Relaxed structures from a DFT study of COOH adsorbed on Si-terminated tetragonal WSi2(112)

They can include metastable forms and reference structures, such as a clean host or a free molecule. Learned potentials proposed many of the starting structures, and made any amorphous part.

A slab (CHO2Si60W24), relaxed in rev-vdW-DF2 with the first 48 atoms held:
88
Lattice="12.8777 0 0 -3.2607 9.6582 0 0 0 25" pbc="T T F"
Si 3.079 3.092 6
Si 9.518 3.092 6
Si -0.154 6.311 6
Si 6.285 6.311 6
Si 3.051 9.531 6
Si 9.49 9.531 6
Si 5.51 2.3 6.67
Si 11.949 2.3 6.67
Si 2.276 5.519 6.67
Si 8.715 5.519 6.67
Si -0.957 8.739 6.67
Si 5.482 8.739 6.67
W 1.479 1.485 7.322
W 7.918 1.485 7.322
W 4.685 4.705 7.322
W 11.124 4.705 7.322
W 1.451 7.924 7.322
W 7.89 7.924 7.322
Si 3.887 0.671 7.973
Si 10.326 0.671 7.973
Si 0.654 3.89 7.973
Si 7.093 3.89 7.973
Si 3.86 7.109 7.973
Si 10.299 7.109 7.973
Si 3.085 3.098 8.643
Si 9.524 3.098 8.643
Si -0.148 6.317 8.643
Si 6.29 6.317 8.643
Si 3.057 9.537 8.643
Si 9.496 9.537 8.643
W 5.493 2.283 9.294
W 11.932 2.283 9.294
W 2.26 5.503 9.294
W 8.699 5.503 9.294
W -0.973 8.722 9.294
W 5.465 8.722 9.294
Si 1.462 1.468 9.946
Si 7.901 1.468 9.946
Si 4.668 4.688 9.946
Si 11.107 4.688 9.946
Si 1.435 7.907 9.946
Si 7.874 7.907 9.946
Si 3.893 0.676 10.616
Si 10.332 0.676 10.616
Si 0.66 3.896 10.616
Si 7.099 3.896 10.616
Si 3.866 7.115 10.616
Si 10.304 7.115 10.616
W 3.084 3.071 11.282
W 9.518 3.084 11.267
W -0.154 6.319 11.282
W 6.278 6.311 11.271
W 3.034 9.531 11.291
W 9.489 9.527 11.272
Si -0.97 8.766 11.84
Si 5.494 2.289 11.926
Si 11.951 2.294 11.881
Si 2.277 5.516 11.885
Si 8.712 5.517 11.866
Si 5.473 8.739 11.885
Si 7.918 1.471 12.739
Si 11.102 4.659 12.746
Si 7.869 7.89 12.749
Si 1.46 1.433 12.812
Si 4.692 4.675 12.754
Si 1.443 7.886 12.77
W 10.358 0.705 13.181
W 0.691 3.916 13.177
W 7.148 3.943 13.151
W 3.891 7.146 13.187
W 10.307 7.132 13.16
W 3.91 0.7 13.318
Si 3.11 3.071 13.875
Si 9.539 3.056 13.889
Si -0.154 6.194 13.889
Si 6.294 6.259 13.892
Si 3.08 9.498 13.899
Si 9.491 9.47 13.894
Si -0.745 8.444 14.295
Si -0.71 2.205 14.39
Si 2.526 5.405 14.399
Si 8.901 5.445 14.361
Si 5.737 8.625 14.391
Si 5.919 2.232 14.476
C 3.624 0.39 15.505
O -0.418 9.046 15.893
H 4.724 1.735 16.246
O 4.068 1.033 16.558

A slab (CHO2Si60W24), relaxed in rev-vdW-DF2 with the first 48 atoms held:
88
Lattice="12.8777 0 0 -3.2607 9.6582 0 0 0 25" pbc="T T F"
Si 3.079 3.092 6
Si 9.518 3.092 6
Si -0.154 6.311 6
Si 6.285 6.311 6
Si 3.051 9.531 6
Si 9.49 9.531 6
Si 5.51 2.3 6.67
Si 11.949 2.3 6.67
Si 2.276 5.519 6.67
Si 8.715 5.519 6.67
Si -0.957 8.739 6.67
Si 5.482 8.739 6.67
W 1.479 1.485 7.322
W 7.918 1.485 7.322
W 4.685 4.705 7.322
W 11.124 4.705 7.322
W 1.451 7.924 7.322
W 7.89 7.924 7.322
Si 3.887 0.671 7.973
Si 10.326 0.671 7.973
Si 0.654 3.89 7.973
Si 7.093 3.89 7.973
Si 3.86 7.109 7.973
Si 10.299 7.109 7.973
Si 3.085 3.098 8.643
Si 9.524 3.098 8.643
Si -0.148 6.317 8.643
Si 6.29 6.317 8.643
Si 3.057 9.537 8.643
Si 9.496 9.537 8.643
W 5.493 2.283 9.294
W 11.932 2.283 9.294
W 2.26 5.503 9.294
W 8.699 5.503 9.294
W -0.973 8.722 9.294
W 5.465 8.722 9.294
Si 1.462 1.468 9.946
Si 7.901 1.468 9.946
Si 4.668 4.688 9.946
Si 11.107 4.688 9.946
Si 1.435 7.907 9.946
Si 7.874 7.907 9.946
Si 3.893 0.676 10.616
Si 10.332 0.676 10.616
Si 0.66 3.896 10.616
Si 7.099 3.896 10.616
Si 3.866 7.115 10.616
Si 10.304 7.115 10.616
W 3.083 3.071 11.282
W 9.511 3.083 11.275
W -0.156 6.318 11.287
W 6.28 6.306 11.276
W 3.034 9.53 11.311
W 9.488 9.525 11.275
Si -0.979 8.766 11.838
Si 5.487 2.307 11.88
Si 11.952 2.292 11.885
Si 2.279 5.511 11.891
Si 8.707 5.518 11.871
Si 5.477 8.73 11.893
Si 7.947 1.461 12.696
Si 11.104 4.653 12.739
Si 1.447 7.877 12.744
Si 7.876 7.886 12.749
Si 1.456 1.432 12.805
Si 4.688 4.675 12.754
W 10.362 0.708 13.184
W 0.691 3.914 13.178
W 7.146 3.943 13.174
W 3.895 7.139 13.188
W 10.31 7.133 13.171
W 3.914 0.711 13.313
Si 9.541 3.045 13.898
Si 3.106 3.078 13.868
Si -0.154 6.177 13.895
Si 6.292 6.252 13.898
Si 3.085 9.447 13.921
Si 9.494 9.472 13.899
Si 5.963 2.141 14.346
Si -0.696 8.42 14.286
Si -0.701 2.201 14.404
Si 2.542 5.395 14.419
Si 8.964 5.409 14.367
Si 5.793 8.59 14.403
C 3.646 0.43 15.439
O -0.332 9.06 15.89
O 4.109 1.185 16.439
H 3.826 0.79 17.295

A slab (CHO2Si60W24), relaxed in rev-vdW-DF2 with the first 48 atoms held:
88
Lattice="12.8777 0 0 -3.2607 9.6582 0 0 0 25" pbc="T T F"
Si 3.079 3.092 6
Si 9.518 3.092 6
Si -0.154 6.311 6
Si 6.285 6.311 6
Si 3.051 9.531 6
Si 9.49 9.531 6
Si 5.51 2.3 6.67
Si 11.949 2.3 6.67
Si 2.276 5.519 6.67
Si 8.715 5.519 6.67
Si -0.957 8.739 6.67
Si 5.482 8.739 6.67
W 1.479 1.485 7.322
W 7.918 1.485 7.322
W 4.685 4.705 7.322
W 11.124 4.705 7.322
W 1.451 7.924 7.322
W 7.89 7.924 7.322
Si 3.887 0.671 7.973
Si 10.326 0.671 7.973
Si 0.654 3.89 7.973
Si 7.093 3.89 7.973
Si 3.86 7.109 7.973
Si 10.299 7.109 7.973
Si 3.085 3.098 8.643
Si 9.524 3.098 8.643
Si -0.148 6.317 8.643
Si 6.29 6.317 8.643
Si 3.057 9.537 8.643
Si 9.496 9.537 8.643
W 5.493 2.283 9.294
W 11.932 2.283 9.294
W 2.26 5.503 9.294
W 8.699 5.503 9.294
W -0.973 8.722 9.294
W 5.465 8.722 9.294
Si 1.462 1.468 9.946
Si 7.901 1.468 9.946
Si 4.668 4.688 9.946
Si 11.107 4.688 9.946
Si 1.435 7.907 9.946
Si 7.874 7.907 9.946
Si 3.893 0.676 10.616
Si 10.332 0.676 10.616
Si 0.66 3.896 10.616
Si 7.099 3.896 10.616
Si 3.866 7.115 10.616
Si 10.304 7.115 10.616
W 3.083 3.086 11.263
W 9.517 3.09 11.273
W -0.159 6.314 11.268
W 6.285 6.309 11.271
W 3.048 9.528 11.271
W 9.49 9.529 11.274
Si 5.501 2.3 11.878
Si 11.946 2.299 11.868
Si 2.277 5.519 11.874
Si 8.71 5.518 11.876
Si -0.963 8.737 11.874
Si 5.472 8.737 11.876
Si 1.461 1.464 12.776
Si 7.902 1.453 12.761
Si 4.668 4.673 12.768
Si 11.116 4.671 12.769
Si 1.433 7.892 12.757
Si 7.88 7.893 12.759
W 3.911 0.7 13.178
W 10.351 0.701 13.174
W 0.681 3.914 13.163
W 7.125 3.921 13.178
W 3.888 7.14 13.184
W 10.329 7.143 13.184
Si 9.536 3.038 13.888
Si 3.08 3.051 13.883
Si -0.15 6.261 13.887
Si 6.292 6.264 13.886
Si 3.055 9.485 13.888
Si 9.482 9.503 13.887
Si 5.711 2.208 14.377
Si 8.93 5.419 14.371
Si 2.411 5.455 14.364
Si 5.705 8.644 14.368
Si -0.788 8.671 14.371
Si -0.744 2.211 14.46
C 12.079 2.091 16.404
O -0.32 1.168 17.032
O 11.482 3.159 17
H 11.524 3.009 17.972

A slab (CHO2Si60W24), relaxed in rev-vdW-DF2 with the first 48 atoms held:
88
Lattice="12.8777 0 0 -3.2607 9.6582 0 0 0 25" pbc="T T F"
Si 3.079 3.092 6
Si 9.518 3.092 6
Si -0.154 6.311 6
Si 6.285 6.311 6
Si 3.051 9.531 6
Si 9.49 9.531 6
Si 5.51 2.3 6.67
Si 11.949 2.3 6.67
Si 2.276 5.519 6.67
Si 8.715 5.519 6.67
Si -0.957 8.739 6.67
Si 5.482 8.739 6.67
W 1.479 1.485 7.322
W 7.918 1.485 7.322
W 4.685 4.705 7.322
W 11.124 4.705 7.322
W 1.451 7.924 7.322
W 7.89 7.924 7.322
Si 3.887 0.671 7.973
Si 10.326 0.671 7.973
Si 0.654 3.89 7.973
Si 7.093 3.89 7.973
Si 3.86 7.109 7.973
Si 10.299 7.109 7.973
Si 3.085 3.098 8.643
Si 9.524 3.098 8.643
Si -0.148 6.317 8.643
Si 6.29 6.317 8.643
Si 3.057 9.537 8.643
Si 9.496 9.537 8.643
W 5.493 2.283 9.294
W 11.932 2.283 9.294
W 2.26 5.503 9.294
W 8.699 5.503 9.294
W -0.973 8.722 9.294
W 5.465 8.722 9.294
Si 1.462 1.468 9.946
Si 7.901 1.468 9.946
Si 4.668 4.688 9.946
Si 11.107 4.688 9.946
Si 1.435 7.907 9.946
Si 7.874 7.907 9.946
Si 3.893 0.676 10.616
Si 10.332 0.676 10.616
Si 0.66 3.896 10.616
Si 7.099 3.896 10.616
Si 3.866 7.115 10.616
Si 10.304 7.115 10.616
W 3.081 3.086 11.268
W 9.505 3.087 11.251
W -0.155 6.317 11.269
W 6.283 6.305 11.267
W 3.047 9.528 11.265
W 9.494 9.531 11.287
Si 11.923 2.319 11.846
Si 5.512 2.293 11.878
Si 2.279 5.516 11.872
Si 8.722 5.503 11.877
Si -0.958 8.73 11.877
Si 5.474 8.732 11.867
Si 1.473 1.466 12.731
Si 7.894 1.468 12.745
Si 4.665 4.684 12.773
Si 1.431 7.907 12.764
Si 7.865 7.912 12.757
Si 11.066 4.637 12.862
W 3.917 0.705 13.184
W 10.359 0.717 13.161
W 0.682 3.912 13.18
W 7.144 3.914 13.196
W 3.898 7.136 13.187
W 10.325 7.144 13.18
Si 3.047 3.089 13.881
Si -0.19 6.294 13.879
Si 6.276 6.327 13.872
Si 3.035 9.539 13.874
Si 9.48 9.531 13.907
Si 9.458 3.035 14.043
Si 12.045 2.293 14.393
Si 5.473 2.437 14.392
Si 2.251 5.626 14.363
Si 8.696 5.635 14.372
Si -0.937 8.811 14.381
Si 5.486 8.867 14.363
C 10.075 2.99 15.878
O 11.293 2.598 16.056
H 8.563 3.696 16.73
O 9.461 3.385 16.981

A slab (CHO2Si60W24), relaxed in rev-vdW-DF2 with the first 48 atoms held:
88
Lattice="12.8777 0 0 -3.2607 9.6582 0 0 0 25" pbc="T T F"
Si 3.079 3.092 6
Si 9.518 3.092 6
Si -0.154 6.311 6
Si 6.285 6.311 6
Si 3.051 9.531 6
Si 9.49 9.531 6
Si 5.51 2.3 6.67
Si 11.949 2.3 6.67
Si 2.276 5.519 6.67
Si 8.715 5.519 6.67
Si -0.957 8.739 6.67
Si 5.482 8.739 6.67
W 1.479 1.485 7.322
W 7.918 1.485 7.322
W 4.685 4.705 7.322
W 11.124 4.705 7.322
W 1.451 7.924 7.322
W 7.89 7.924 7.322
Si 3.887 0.671 7.973
Si 10.326 0.671 7.973
Si 0.654 3.89 7.973
Si 7.093 3.89 7.973
Si 3.86 7.109 7.973
Si 10.299 7.109 7.973
Si 3.085 3.098 8.643
Si 9.524 3.098 8.643
Si -0.148 6.317 8.643
Si 6.29 6.317 8.643
Si 3.057 9.537 8.643
Si 9.496 9.537 8.643
W 5.493 2.283 9.294
W 11.932 2.283 9.294
W 2.26 5.503 9.294
W 8.699 5.503 9.294
W -0.973 8.722 9.294
W 5.465 8.722 9.294
Si 1.462 1.468 9.946
Si 7.901 1.468 9.946
Si 4.668 4.688 9.946
Si 11.107 4.688 9.946
Si 1.435 7.907 9.946
Si 7.874 7.907 9.946
Si 3.893 0.676 10.616
Si 10.332 0.676 10.616
Si 0.66 3.896 10.616
Si 7.099 3.896 10.616
Si 3.866 7.115 10.616
Si 10.304 7.115 10.616
W 3.076 3.092 11.271
W 9.516 3.09 11.274
W -0.151 6.308 11.267
W 6.284 6.313 11.276
W 3.049 9.527 11.271
W 9.484 9.536 11.263
Si 5.508 2.291 11.875
Si 11.945 2.295 11.874
Si 2.273 5.514 11.878
Si 8.717 5.517 11.871
Si -0.957 8.738 11.875
Si 5.482 8.733 11.876
Si 1.447 1.468 12.765
Si 7.885 1.469 12.769
Si 4.652 4.69 12.762
Si 11.085 4.694 12.777
Si 1.422 7.909 12.761
Si 7.87 7.909 12.769
W 3.919 0.701 13.183
W 10.357 0.697 13.181
W 0.68 3.919 13.178
W 7.12 3.912 13.166
W 3.896 7.137 13.18
W 10.325 7.139 13.165
Si 3.037 3.097 13.889
Si 9.466 3.112 13.894
Si -0.2 6.311 13.884
Si 6.253 6.291 13.891
Si 3.013 9.538 13.887
Si 9.453 9.531 13.881
Si 5.444 2.495 14.369
Si 11.881 2.464 14.372
Si 2.213 5.692 14.38
Si -1.023 8.885 14.365
Si 5.413 8.911 14.373
Si 8.614 5.71 14.461
H 10.389 6.339 16.32
C 8.619 5.621 16.421
O 9.77 6.033 17.021
O 7.678 5.238 17.074
